Relaxed structures: Fm-3m NaI(110) on R-3m KBiS2(10-14)

4 cells of NaI(110) on 3 of KBiS2(10-14), with [1-10] along [20-2-1]; the film is strained by −3.0% and −3.4% in the plane and +2.6% along its normal. The learned potential PET-MAD placed the film on the substrate, for up to three pairs of terminations. DFT then relaxed up to 6 Å on each side of the interface, with the rest of the substrate held and the rest of the film rigid, and the same atoms of each slab alone.

The interface (21 Bi, 32 I, 21 K, 32 Na and 42 S atoms), relaxed in r2SCAN+rVV10:
148
Lattice="0 8.7516 0 -12.3236 0 0 0 0 51.2" pbc="T T F"
K -12.32 5.927 6.835
K -8.212 5.927 6.835
K -4.104 5.927 6.835
S -10.271 8.368 6.938
S -6.163 8.368 6.938
S -2.055 8.368 6.938
Bi -8.219 1.424 7.13
Bi -4.111 1.424 7.13
Bi -0.003 1.424 7.13
S -10.269 3.549 7.185
S -6.161 3.549 7.185
S -2.053 3.549 7.185
S -12.321 1.493 9.738
S -8.214 1.493 9.738
S -4.106 1.493 9.738
Bi -10.268 3.572 9.859
Bi -6.16 3.572 9.859
Bi -2.052 3.572 9.859
K -10.266 7.834 9.991
K -6.158 7.834 9.991
K -2.05 7.834 9.991
S -12.322 5.46 10.08
S -8.214 5.46 10.08
S -4.106 5.46 10.08
S -10.27 3.449 12.838
S -6.162 3.449 12.838
S -2.054 3.449 12.838
K -8.216 1.039 12.982
K -4.108 1.039 12.982
K 0 1.039 12.982
Bi -8.216 5.415 12.982
Bi -4.108 5.415 12.982
Bi 0 5.415 12.982
S -10.27 7.381 13.125
S -6.162 7.381 13.125
S -2.054 7.381 13.125
S -8.216 5.377 15.828
S -4.108 5.377 15.828
S 0 5.377 15.828
K -10.27 2.967 15.971
K -6.162 2.967 15.971
K -2.054 2.967 15.971
Bi -10.27 7.343 15.971
Bi -6.162 7.343 15.971
Bi -2.054 7.343 15.971
S -8.216 0.557 16.114
S -4.108 0.557 16.114
S 0 0.557 16.114
S -10.27 7.305 18.818
S -6.162 7.305 18.818
S -2.054 7.305 18.818
Bi -8.216 0.519 18.961
Bi -4.108 0.519 18.961
Bi 0 0.519 18.961
K -8.216 4.895 18.961
K -4.108 4.895 18.961
K 0 4.895 18.961
S -10.27 2.486 19.104
S -6.162 2.486 19.104
S -2.054 2.486 19.104
S -4.115 0.468 21.849
K -2.051 6.817 21.811
S -12.312 0.468 21.85
S -8.215 0.454 21.861
Bi -2.052 2.345 22.014
Bi -10.256 2.374 22.054
Bi -6.173 2.373 22.053
K -10.266 6.833 22.073
K -6.162 6.833 22.069
S -12.278 4.418 22.155
S -4.148 4.418 22.152
S -8.215 4.422 22.276
S -2.05 2.329 24.619
S -2.053 6.292 24.734
S -10.238 2.389 24.816
S -6.185 2.387 24.803
Bi -4.02 4.499 24.77
Bi -0.087 4.498 24.776
K -4.006 0.029 25.043
Bi -8.211 4.327 24.963
K -0.094 0.028 25.05
K -8.21 8.732 25.149
S -10.431 6.286 25.236
S -5.989 6.289 25.229
Na -11.165 7.034 27.984
Na -5.214 7.027 27.979
I -2.013 3.451 28.063
I -2.029 7.824 28.101
Na -11.228 3.002 28.175
Na -5.114 3.006 28.212
I -8.171 3.263 28.158
I -8.186 7.634 28.346
I -11.268 0.886 30.392
I -5.093 0.883 30.405
Na -2.017 1.133 30.396
Na -2.016 5.537 30.384
Na -8.181 1.018 30.52
I -11.268 5.255 30.461
I -5.089 5.262 30.467
Na -8.18 5.394 30.505
Na -11.271 3.083 32.777
Na -5.087 3.085 32.78
I -8.179 3.164 32.79
I -2.017 3.196 32.765
Na -11.264 7.507 32.776
I -8.179 7.536 32.818
Na -5.091 7.508 32.785
I -2.015 7.572 32.773
I -11.259 0.961 35.105
Na -8.178 0.961 35.105
I -5.098 0.961 35.105
Na -2.017 0.961 35.105
I -11.259 5.337 35.105
Na -8.178 5.337 35.105
I -5.098 5.337 35.105
Na -2.017 5.337 35.105
Na -11.259 3.149 37.419
I -8.178 3.149 37.419
Na -5.098 3.149 37.419
I -2.017 3.149 37.419
Na -11.259 7.525 37.419
I -8.178 7.525 37.419
Na -5.098 7.525 37.419
I -2.017 7.525 37.419
I -11.259 0.961 39.732
Na -8.178 0.961 39.732
I -5.098 0.961 39.732
Na -2.017 0.961 39.732
I -11.259 5.337 39.732
Na -8.178 5.337 39.732
I -5.098 5.337 39.732
Na -2.017 5.337 39.732
I -8.178 3.151 41.987
I -2.017 3.151 41.987
I -8.178 7.527 41.987
I -2.017 7.527 41.987
Na -11.258 3.149 42.14
Na -5.096 3.149 42.14
Na -11.258 7.525 42.14
Na -5.096 7.525 42.14
Na -8.182 0.965 44.127
Na -2.02 0.965 44.127
Na -8.182 5.341 44.127
Na -2.02 5.341 44.127
I -11.261 0.957 44.427
I -5.099 0.957 44.427
I -11.261 5.333 44.427
I -5.099 5.333 44.427

The strained slab of Fm-3m NaI(110) alone (32 I and 32 Na atoms), relaxed in r2SCAN+rVV10:
64
Lattice="0 8.7516 0 -12.3236 0 0 0 0 30.24" pbc="T T F"
I -8.177 3.134 6.959
I -2.015 3.134 6.959
I -8.177 7.51 6.959
I -2.015 7.51 6.959
Na -11.261 3.144 7.29
Na -5.099 3.144 7.29
Na -11.261 7.52 7.29
Na -5.099 7.52 7.29
Na -8.176 0.948 9.235
Na -2.015 0.948 9.235
Na -8.176 5.324 9.235
Na -2.015 5.324 9.235
I -11.258 0.954 9.43
I -5.096 0.954 9.43
I -11.258 5.33 9.43
I -5.096 5.33 9.43
I -8.176 3.139 11.635
I -2.014 3.139 11.635
I -8.176 7.515 11.635
I -2.014 7.515 11.635
Na -11.257 3.14 11.709
Na -5.096 3.14 11.709
Na -11.257 7.516 11.709
Na -5.096 7.516 11.709
I -11.255 0.951 13.959
Na -8.175 0.951 13.959
I -5.094 0.951 13.959
Na -2.013 0.951 13.959
I -11.255 5.326 13.959
Na -8.175 5.326 13.959
I -5.094 5.326 13.959
Na -2.013 5.326 13.959
Na -11.255 3.138 16.273
I -8.175 3.138 16.273
Na -5.094 3.138 16.273
I -2.013 3.138 16.273
Na -11.255 7.514 16.273
I -8.175 7.514 16.273
Na -5.094 7.514 16.273
I -2.013 7.514 16.273
I -11.255 0.951 18.587
Na -8.175 0.951 18.587
I -5.094 0.951 18.587
Na -2.013 0.951 18.587
I -11.255 5.326 18.587
Na -8.175 5.326 18.587
I -5.094 5.326 18.587
Na -2.013 5.326 18.587
I -8.175 3.14 20.842
I -2.013 3.14 20.842
I -8.175 7.516 20.842
I -2.013 7.516 20.842
Na -11.254 3.139 20.995
Na -5.093 3.139 20.995
Na -11.254 7.514 20.995
Na -5.093 7.514 20.995
Na -8.178 0.954 22.981
Na -2.016 0.954 22.981
Na -8.178 5.33 22.981
Na -2.016 5.33 22.981
I -11.257 0.946 23.281
I -5.095 0.946 23.281
I -11.257 5.322 23.281
I -5.095 5.322 23.281
